Relaxed surfaces of HfZr3O8 (P-4m2)

Miller indices refer to the conventional cell with roughly a = 4.0 Å, c = 10.7 Å. A slab's termination, or an adsorbate's site, needn't be the most stable one. Unless it was free, the lattice is the bulk crystal's, which may come from another functional.

A (101) slab (2 Hf, 16 O and 6 Zr atoms), relaxed in r2SCAN with the first 12 atoms held:
24
Lattice="4.0081 0 0 0 11.3885 0 0 0 21.2119" pbc="T T F"
O 0 0.58 9.007
O 2.004 6.301 9.017
Zr 2.004 1.07 9.191
Zr 0 6.792 9.202
O 2.004 3.088 9.95
O 0 8.81 9.96
O 2.004 0.856 11.252
O 0 6.577 11.262
Zr 2.004 2.873 12.01
Hf 0 8.567 12.01
O 0 3.363 12.195
O 2.004 9.03 12.184
O 2.004 2.335 7.572
O 0 8.047 7.583
O 0 4.762 8.233
O 2.004 10.429 8.245
Zr 2.004 4.141 8.29
Hf 0 9.839 8.315
Zr 0 5.526 12.929
Zr 2.004 11.191 12.907
O 2.004 4.896 12.987
O 0 10.559 12.956
O 2.004 1.6 13.634
O 0 7.325 13.642

A (101) slab (2 Hf, 16 O and 6 Zr atoms), relaxed in r2SCAN with the first 12 atoms held:
24
Lattice="4.0081 0 0 0 11.3885 0 0 0 21.2119" pbc="T T F"
O 2.004 2.335 6.322
O 0 8.047 6.333
Zr 2.004 4.141 7.04
O 0 4.762 6.983
O 2.004 10.429 6.995
Hf 0 9.839 7.065
O 0 0.58 7.757
O 2.004 6.301 7.767
Zr 2.004 1.07 7.941
Zr 0 6.792 7.952
O 2.004 3.088 8.7
O 0 8.81 8.71
O 2.004 0.845 10.015
O 0 6.576 10.031
Zr 2.004 2.9 10.89
O 0 3.449 10.926
Hf 0 8.591 10.882
O 2.004 9.11 10.917
Zr 0 5.537 11.682
Zr 2.004 11.199 11.656
O 2.004 4.904 11.835
O 0 10.568 11.802
O 2.004 1.625 12.431
O 0 7.349 12.444

A (101) slab (2 Hf, 16 O and 6 Zr atoms), relaxed in r2SCAN with the first 12 atoms held:
24
Lattice="4.0081 0 0 0 11.3885 0 0 0 21.2119" pbc="T T F"
O 2.004 1.6 6.328
O 0 7.325 6.32
O 2.004 4.896 6.975
Zr 0 5.526 7.033
O 0 10.559 7.006
Zr 2.004 11.191 7.055
O 0 3.363 7.767
O 2.004 9.03 7.778
Zr 2.004 2.873 7.952
Hf 0 8.567 7.952
O 2.004 0.856 8.71
O 0 6.577 8.7
O 2.004 3.106 10.028
O 0 8.827 10.004
O 0 0.511 10.947
Zr 2.004 1.06 10.9
O 2.004 6.21 10.92
Zr 0 6.763 10.89
Hf 0 9.836 11.641
Zr 2.004 4.14 11.676
O 0 4.762 11.838
O 2.004 10.424 11.803
O 2.004 2.32 12.446
O 0 8.032 12.423

A (101) slab with F added as an adsorbate (1 F, 4 Hf, 32 O and 12 Zr atoms, net moment 1 μB), relaxed in r2SCAN with the first 24 atoms held:
49
Lattice="8.0162 0 0 0 11.3885 0 0 0 21.2119" pbc="T T F"
O 2.004 1.6 6.328
O 6.012 1.6 6.328
O 0 7.325 6.32
O 4.008 7.325 6.32
O 2.004 4.896 6.975
O 6.012 4.896 6.975
Zr 0 5.526 7.033
Zr 4.008 5.526 7.033
O 0 10.559 7.006
O 4.008 10.559 7.006
Zr 2.004 11.191 7.055
Zr 6.012 11.191 7.055
O 0 3.363 7.767
O 4.008 3.363 7.767
O 2.004 9.03 7.778
O 6.012 9.03 7.778
Zr 2.004 2.873 7.952
Zr 6.012 2.873 7.952
Hf 0 8.567 7.952
Hf 4.008 8.567 7.952
O 2.004 0.856 8.71
O 6.012 0.856 8.71
O 0 6.577 8.7
O 4.008 6.577 8.7
O 2.006 3.13 10.021
O 6.015 3.132 10.021
O 4.007 8.819 9.985
O -0.001 8.764 10.136
Zr 0.002 6.661 10.762
O 0.003 0.542 10.949
O 4.01 0.544 10.881
Zr 2.024 1.071 10.886
Zr 5.996 1.071 10.886
O 2.013 6.173 10.865
O 6.006 6.176 10.869
Zr 4.009 6.765 10.888
Hf 4.01 9.852 11.613
Zr 2.021 4.134 11.695
Zr 5.999 4.134 11.695
O 2.049 10.475 11.734
O 5.971 10.47 11.726
O 0.002 4.763 11.842
O 4.01 4.776 11.871
Hf 0.004 10.053 11.898
O 0.012 8.023 12.271
O 2.036 2.322 12.441
O 5.984 2.322 12.441
O 4.01 8.041 12.4
F 8.008 10.403 13.774

A (101) slab with F added as an adsorbate (1 F, 4 Hf, 32 O and 12 Zr atoms, net moment 1 μB), relaxed in r2SCAN with the first 24 atoms held:
49
Lattice="8.0162 0 0 0 11.3885 0 0 0 21.2119" pbc="T T F"
O 2.004 2.335 6.322
O 6.012 2.335 6.322
O 0 8.047 6.333
O 4.008 8.047 6.333
Zr 2.004 4.141 7.04
Zr 6.012 4.141 7.04
O 0 4.762 6.983
O 4.008 4.762 6.983
O 2.004 10.429 6.995
O 6.012 10.429 6.995
Hf 0 9.839 7.065
Hf 4.008 9.839 7.065
O 0 0.58 7.757
O 4.008 0.58 7.757
O 2.004 6.301 7.767
O 6.012 6.301 7.767
Zr 2.004 1.07 7.941
Zr 6.012 1.07 7.941
Zr 0 6.792 7.952
Zr 4.008 6.792 7.952
O 2.004 3.088 8.7
O 6.012 3.088 8.7
O 0 8.81 8.71
O 4.008 8.81 8.71
O 2.005 0.854 9.996
O 0 6.55 10.025
O 4.01 6.55 10.025
O 6.013 0.906 10.15
Zr 6.012 3.006 10.764
Zr 2.005 2.901 10.887
O 0.009 3.489 10.874
O 3.999 3.489 10.873
Hf 0.02 8.579 10.866
Hf 3.986 8.579 10.867
O 2.004 9.067 10.864
O 6.011 9.08 10.932
Zr 2.004 11.187 11.631
Zr 0.017 5.545 11.706
Zr 3.994 5.544 11.706
O 0.042 10.527 11.72
O 3.964 10.527 11.722
O 6.014 4.909 11.845
O 2.005 4.892 11.873
Zr 6.01 10.974 11.909
O 6.01 1.64 12.273
O 2.004 1.618 12.409
O 0.031 7.35 12.44
O 3.979 7.349 12.441
F 6.015 10.678 13.801

A (101) slab with F added as an adsorbate (1 F, 4 Hf, 32 O and 12 Zr atoms, net moment 1 μB), relaxed in r2SCAN with the first 24 atoms held:
49
Lattice="8.0162 0 0 0 11.3885 0 0 0 21.2119" pbc="T T F"
O 2.004 1.6 6.328
O 6.012 1.6 6.328
O 0 7.325 6.32
O 4.008 7.325 6.32
O 2.004 4.896 6.975
O 6.012 4.896 6.975
Zr 0 5.526 7.033
Zr 4.008 5.526 7.033
O 0 10.559 7.006
O 4.008 10.559 7.006
Zr 2.004 11.191 7.055
Zr 6.012 11.191 7.055
O 0 3.363 7.767
O 4.008 3.363 7.767
O 2.004 9.03 7.778
O 6.012 9.03 7.778
Zr 2.004 2.873 7.952
Zr 6.012 2.873 7.952
Hf 0 8.567 7.952
Hf 4.008 8.567 7.952
O 2.004 0.856 8.71
O 6.012 0.856 8.71
O 0 6.577 8.7
O 4.008 6.577 8.7
O 6.012 3.096 10.008
O 8.014 8.85 9.998
O 4.012 8.85 9.998
O 2.006 3.043 10.164
Zr 2.004 0.956 10.774
O 4.016 0.475 10.896
O 8.008 0.473 10.894
Zr 6.013 1.061 10.897
O 2.005 6.236 10.94
O 6.013 6.247 10.862
Zr 4.03 6.774 10.879
Zr 7.997 6.774 10.879
Zr 6.013 4.153 11.651
Hf 4.023 9.83 11.659
Hf 8.001 9.83 11.658
O 4.055 4.805 11.76
O 7.971 4.805 11.758
O 2.004 10.419 11.812
O 6.013 10.434 11.836
Zr 2.005 4.36 11.934
O 1.997 2.307 12.296
O 6.014 2.326 12.423
O 4.036 8.031 12.42
O 7.989 8.03 12.42
F 2.002 4.658 13.827

A (101) slab with F added as an adsorbate (1 F, 4 Hf, 32 O and 12 Zr atoms, net moment 1 μB), relaxed in r2SCAN with the first 24 atoms held:
49
Lattice="8.0162 0 0 0 11.3885 0 0 0 21.2119" pbc="T T F"
O 2.004 1.6 6.328
O 6.012 1.6 6.328
O 0 7.325 6.32
O 4.008 7.325 6.32
O 2.004 4.896 6.975
O 6.012 4.896 6.975
Zr 0 5.526 7.033
Zr 4.008 5.526 7.033
O 0 10.559 7.006
O 4.008 10.559 7.006
Zr 2.004 11.191 7.055
Zr 6.012 11.191 7.055
O 0 3.363 7.767
O 4.008 3.363 7.767
O 2.004 9.03 7.778
O 6.012 9.03 7.778
Zr 2.004 2.873 7.952
Zr 6.012 2.873 7.952
Hf 0 8.567 7.952
Hf 4.008 8.567 7.952
O 2.004 0.856 8.71
O 6.012 0.856 8.71
O 0 6.577 8.7
O 4.008 6.577 8.7
O 2.192 3.068 10.017
O 5.824 3.069 10.017
O 0 8.811 10.008
O 4.008 8.826 10.012
O 0 4.494 10.693
O 0 0.515 10.902
Zr 2.007 1.069 10.893
Zr 6.009 1.07 10.893
Zr 0 6.814 10.871
Zr 4.008 6.774 10.926
O 4.008 0.522 10.987
O 1.989 6.259 11.067
O 6.027 6.259 11.069
Zr 1.985 4.141 11.636
Zr 6.03 4.141 11.635
Hf 4.008 9.846 11.649
Hf 0 9.857 11.645
O 4.008 4.717 11.75
O 2.004 10.434 11.803
O 6.013 10.434 11.803
O 1.895 2.348 12.431
O 6.123 2.349 12.431
O 4.008 8.047 12.441
O 0.001 8.072 12.426
F 0.005 4.929 12.723

A (101) slab with F added as an adsorbate (1 F, 4 Hf, 32 O and 12 Zr atoms, net moment 1 μB), relaxed in r2SCAN with the first 24 atoms held:
49
Lattice="8.0162 0 0 0 11.3885 0 0 0 21.2119" pbc="T T F"
O 2.004 2.335 6.322
O 6.012 2.335 6.322
O 0 8.047 6.333
O 4.008 8.047 6.333
Zr 2.004 4.141 7.04
Zr 6.012 4.141 7.04
O 0 4.762 6.983
O 4.008 4.762 6.983
O 2.004 10.429 6.995
O 6.012 10.429 6.995
Hf 0 9.839 7.065
Hf 4.008 9.839 7.065
O 0 0.58 7.757
O 4.008 0.58 7.757
O 2.004 6.301 7.767
O 6.012 6.301 7.767
Zr 2.004 1.07 7.941
Zr 6.012 1.07 7.941
Zr 0 6.792 7.952
Zr 4.008 6.792 7.952
O 2.004 3.088 8.7
O 6.012 3.088 8.7
O 0 8.81 8.71
O 4.008 8.81 8.71
O 2.189 0.879 10.006
O 5.829 0.878 10.006
O 0 6.596 10.034
O 4.008 6.582 10.039
O 0.001 10.827 10.695
Zr 2.007 2.894 10.88
Zr 6.01 2.894 10.88
O 0 3.448 10.879
Hf 0.001 8.548 10.862
Hf 4.008 8.585 10.916
O 4.008 3.444 10.954
O 1.991 9.072 11.05
O 6.027 9.072 11.049
Zr 1.989 11.201 11.626
Zr 6.028 11.2 11.626
Zr 0 5.519 11.692
Zr 4.008 5.531 11.69
O 4.009 10.612 11.734
O 2.004 4.896 11.836
O 6.012 4.896 11.836
O 1.901 1.605 12.417
O 6.115 1.605 12.418
O 0 7.309 12.447
O 4.009 7.336 12.461
F 0.003 10.416 12.724

A (101) slab (4 Hf, 32 O and 12 Zr atoms), relaxed in HSE06+D4 with the first 24 atoms held:
48
Lattice="8.0162 0 0 0 11.3885 0 0 0 21.2119" pbc="T T F"
O 2.004 1.6 6.328
O 6.012 1.6 6.328
O 0 7.325 6.32
O 4.008 7.325 6.32
O 2.004 4.896 6.975
O 6.012 4.896 6.975
Zr 0 5.526 7.033
Zr 4.008 5.526 7.033
O 0 10.559 7.006
O 4.008 10.559 7.006
Zr 2.004 11.191 7.055
Zr 6.012 11.191 7.055
O 0 3.363 7.767
O 4.008 3.363 7.767
O 2.004 9.03 7.778
O 6.012 9.03 7.778
Zr 2.004 2.873 7.952
Zr 6.012 2.873 7.952
Hf 0 8.567 7.952
Hf 4.008 8.567 7.952
O 2.004 0.856 8.71
O 6.012 0.856 8.71
O 0 6.577 8.7
O 4.008 6.577 8.7
O 2.004 3.104 10.004
O 6.012 3.104 10.004
O 0 8.823 9.992
O 4.008 8.823 9.992
O 0 0.524 10.937
O 4.008 0.524 10.937
Zr 2.004 1.07 10.882
Zr 6.012 1.07 10.882
O 2.004 6.222 10.917
O 6.012 6.222 10.917
Zr 0 6.771 10.876
Zr 4.008 6.771 10.876
Zr 2.004 4.152 11.63
Zr 6.012 4.152 11.63
Hf 0 9.848 11.616
Hf 4.008 9.848 11.616
O 0 4.764 11.775
O 4.008 4.764 11.775
O 2.004 10.44 11.764
O 6.012 10.44 11.764
O 2.004 2.345 12.404
O 6.012 2.345 12.404
O 0 8.044 12.394
O 4.008 8.044 12.394

A (101) slab with F added as an adsorbate (1 F, 4 Hf, 32 O and 12 Zr atoms, net moment 1 μB), relaxed in HSE06+D4 with the first 24 atoms held:
49
Lattice="8.0162 0 0 0 11.3885 0 0 0 21.2119" pbc="T T F"
O 2.004 1.6 6.328
O 6.012 1.6 6.328
O 0 7.325 6.32
O 4.008 7.325 6.32
O 2.004 4.896 6.975
O 6.012 4.896 6.975
Zr 0 5.526 7.033
Zr 4.008 5.526 7.033
O 0 10.559 7.006
O 4.008 10.559 7.006
Zr 2.004 11.191 7.055
Zr 6.012 11.191 7.055
O 0 3.363 7.767
O 4.008 3.363 7.767
O 2.004 9.03 7.778
O 6.012 9.03 7.778
Zr 2.004 2.873 7.952
Zr 6.012 2.873 7.952
Hf 0 8.567 7.952
Hf 4.008 8.567 7.952
O 2.004 0.856 8.71
O 6.012 0.856 8.71
O 0 6.577 8.7
O 4.008 6.577 8.7
O 2.008 3.128 9.997
O 6.009 3.128 9.997
O 4.008 8.814 9.973
O 8.014 8.742 10.139
Zr 0.001 6.655 10.743
O 0 0.559 10.934
O 4.009 0.561 10.878
Zr 2.026 1.078 10.867
Zr 5.992 1.078 10.866
O 2.011 6.181 10.86
O 6.006 6.183 10.863
Zr 4.009 6.769 10.871
Hf 4.009 9.863 11.585
Zr 2.021 4.139 11.652
Zr 5.996 4.139 11.652
O 2.046 10.484 11.678
O 5.971 10.483 11.675
O 0 4.753 11.78
O 4.009 4.777 11.812
Hf 0.001 10.063 11.844
O 0.009 8.022 12.253
O 2.035 2.343 12.401
O 5.981 2.343 12.401
O 4.009 8.051 12.367
F 8.013 10.387 13.728

A (101) slab with F added as an adsorbate (1 F, 4 Hf, 32 O and 12 Zr atoms, net moment 1 μB), relaxed in HSE06+D4 with the first 24 atoms held:
49
Lattice="8.0162 0 0 0 11.3885 0 0 0 21.2119" pbc="T T F"
O 2.004 1.6 6.328
O 6.012 1.6 6.328
O 0 7.325 6.32
O 4.008 7.325 6.32
O 2.004 4.896 6.975
O 6.012 4.896 6.975
Zr 0 5.526 7.033
Zr 4.008 5.526 7.033
O 0 10.559 7.006
O 4.008 10.559 7.006
Zr 2.004 11.191 7.055
Zr 6.012 11.191 7.055
O 0 3.363 7.767
O 4.008 3.363 7.767
O 2.004 9.03 7.778
O 6.012 9.03 7.778
Zr 2.004 2.873 7.952
Zr 6.012 2.873 7.952
Hf 0 8.567 7.952
Hf 4.008 8.567 7.952
O 2.004 0.856 8.71
O 6.012 0.856 8.71
O 0 6.577 8.7
O 4.008 6.577 8.7
O 6.011 3.093 9.984
O 4.012 8.845 9.987
O 8.011 8.845 9.987
O 2.002 3.026 10.148
Zr 2.004 0.955 10.752
O 4.015 0.484 10.886
O 8.01 0.484 10.887
Zr 6.012 1.067 10.879
O 2.004 6.253 10.923
O 6.012 6.259 10.857
Zr 4.031 6.782 10.86
Zr 7.992 6.782 10.86
Zr 6.012 4.163 11.602
Hf 4.024 9.837 11.636
Hf 8 9.837 11.636
O 4.052 4.806 11.687
O 7.972 4.806 11.686
O 2.004 10.425 11.77
O 6.012 10.449 11.798
Zr 2.004 4.375 11.86
O 2.011 2.318 12.266
O 6.012 2.35 12.38
O 4.038 8.039 12.391
O 7.986 8.039 12.391
F 2.002 4.668 13.746
